Relaxed structures: F-43m BeTe(100) on Fd-3m C(100)

2 cells of BeTe(100) on 5 of C(100), with [001] along [01-3]; the film is strained by −0.3% and −0.3% in the plane and +0.3% along its normal. The learned potential PET-MAD placed the film on the substrate, for up to three pairs of terminations. DFT then relaxed up to 6 Å on each side of the interface, with the rest of the substrate held and the rest of the film rigid, and the same atoms of each slab alone.

The interface (14 Be, 80 C, 10 H and 14 Te atoms), relaxed in r2SCAN+rVV10:
118
Lattice="2.5165 5.0329 0 -5.0329 2.5165 0 0 0 48" pbc="T T F"
H -0.246 1.26 6.591
H -2.762 3.776 6.591
H -0.246 3.776 6.591
H -2.762 6.292 6.591
H -0.246 6.293 6.591
H -1.362 1.256 7.356
H -3.878 3.772 7.356
H -1.362 3.772 7.356
H 1.154 3.772 7.356
H -1.362 6.288 7.356
C -2.368 1.259 7.608
C 0.148 1.259 7.608
C -2.368 3.776 7.608
C 0.148 3.776 7.608
C -2.368 6.292 7.608
C -2.522 2.517 8.443
C -0.005 2.517 8.443
C -2.522 5.034 8.443
C -0.005 5.033 8.443
C 2.511 5.034 8.443
C -3.776 2.517 9.342
C -1.26 2.517 9.342
C 1.256 2.517 9.342
C -1.26 5.033 9.342
C 1.256 5.033 9.342
C -1.258 1.258 10.225
C -3.774 3.774 10.225
C -1.258 3.775 10.225
C 1.259 3.775 10.225
C -1.258 6.291 10.225
C -2.517 1.258 11.113
C 0 1.258 11.113
C -2.517 3.774 11.113
C 0 3.774 11.113
C -2.517 6.291 11.113
C 0 0 11.999
C -2.517 2.517 11.999
C 0 2.517 11.999
C -2.517 5.033 11.999
C 0 5.033 11.999
C -3.775 2.517 12.888
C -1.258 2.517 12.888
C 1.258 2.517 12.888
C -1.258 5.033 12.888
C 1.258 5.033 12.888
C -1.258 1.258 13.778
C -3.775 3.775 13.778
C -1.258 3.775 13.778
C 1.258 3.775 13.778
C -1.258 6.291 13.778
C -2.516 1.258 14.668
C 0 1.258 14.668
C -2.517 3.775 14.668
C 0 3.775 14.668
C -2.517 6.291 14.668
C 0 0 15.557
C -2.517 2.517 15.557
C 0 2.517 15.557
C -2.517 5.033 15.557
C 0 5.033 15.557
C -3.775 2.517 16.447
C -1.258 2.517 16.447
C 1.258 2.517 16.447
C -1.258 5.033 16.447
C 1.258 5.033 16.447
C -1.26 1.267 17.345
C -3.778 3.772 17.325
C -1.257 3.777 17.34
C 1.255 3.777 17.327
C -1.259 6.282 17.344
C 0.008 1.276 18.209
C -2.525 3.75 18.226
C 0.008 3.799 18.23
C -2.525 6.275 18.207
C -2.514 1.257 18.267
C 2.513 5.031 19.043
C 0.022 2.578 19.099
C -2.553 4.976 19.091
C -2.548 2.511 19.162
C 0.019 5.037 19.17
C -3.87 2.511 20.008
C -1.179 2.543 20.038
C 1.255 2.522 20.037
C -1.299 4.999 20.027
C 1.357 5.034 20.025
C -0.868 1.273 20.827
C -1.444 3.763 20.83
C -1.629 6.262 20.806
C -4.108 3.778 20.884
C 1.625 3.774 20.921
Be -2.649 3.636 22.124
Te -2.53 1.284 22.367
Be 0.932 4.028 22.648
Te -1.112 3.615 24.25
Te -2.441 7.319 24.289
Be -0.612 1.656 25.651
Be -1.81 5.472 25.697
Te -3.727 4.804 27.069
Te 0.055 6.087 27.111
Be -3.09 2.931 28.496
Be 0.685 4.19 28.496
Te -1.203 3.561 29.912
Te -2.461 7.335 29.912
Be -0.574 1.673 31.328
Be -1.832 5.448 31.328
Te -3.719 4.819 32.744
Te 0.055 6.077 32.744
Be -3.09 2.931 34.16
Be 0.685 4.19 34.16
Te -1.203 3.561 35.575
Te -2.461 7.335 35.575
Be -0.564 1.644 36.984
Be -1.84 5.475 36.986
Te -3.72 4.815 38.416
Te 0.057 6.076 38.416
Be -2.571 3.1 39.668
Be 0.166 4.012 39.668
Te -1.203 3.555 41.429

The strained slab of F-43m BeTe(100) alone (14 Be and 14 Te atoms), relaxed in r2SCAN+rVV10:
28
Lattice="2.5165 5.0329 0 -5.0329 2.5165 0 0 0 33.6" pbc="T T F"
Te 0.113 5.932 6.692
Be -2.866 2.281 8.438
Be 0.572 4.549 8.438
Te -1.148 3.416 9.713
Te -2.406 7.191 9.712
Be -0.494 1.537 11.147
Be -1.802 5.295 11.147
Te 0.11 5.933 12.541
Te -3.665 4.675 12.563
Be -3.037 2.787 13.96
Be 0.738 4.045 13.96
Te -1.149 3.416 15.376
Te -2.408 7.191 15.376
Be -0.52 1.529 16.792
Be -1.779 5.304 16.792
Te -3.666 4.675 18.208
Te 0.109 5.933 18.208
Be -3.037 2.787 19.623
Be 0.738 4.045 19.623
Te -1.149 3.416 21.039
Te -2.408 7.191 21.039
Be -0.511 1.5 22.448
Be -1.787 5.33 22.45
Te -3.667 4.671 23.88
Te 0.111 5.931 23.88
Be -2.517 2.956 25.132
Be 0.219 3.868 25.132
Te -1.15 3.41 26.893

The strained slab of F-43m BeTe(100) alone (14 Be and 14 Te atoms), relaxed in r2SCAN+rVV10:
28
Lattice="2.5165 5.0329 0 -5.0329 2.5165 0 0 0 30.24" pbc="T T F"
Te -0.684 3.214 6.535
Te -1.848 6.708 6.535
Be 0.354 1.307 7.103
Be -2.513 2.389 7.986
Be 1.226 3.755 7.986
Te -3.213 4.312 9.445
Te 0.591 5.58 9.483
Be -0.058 1.171 10.878
Be -1.291 4.953 10.871
Te -0.694 3.055 12.282
Te -1.952 6.83 12.282
Be -2.582 2.426 13.698
Be 1.193 3.684 13.698
Te -3.211 4.313 15.114
Te 0.564 5.572 15.114
Be -0.065 1.168 16.529
Be -1.323 4.943 16.529
Te -0.694 3.055 17.945
Te -1.952 6.83 17.945
Be -2.582 2.426 19.361
Be 1.193 3.684 19.361
Te -3.214 4.325 20.744
Te 0.574 5.543 20.805
Be -0.014 1.239 22.27
Be -1.409 4.971 22.27
Be 1.05 4.12 23.008
Te -0.835 3.066 23.7
Te -1.842 6.924 23.704
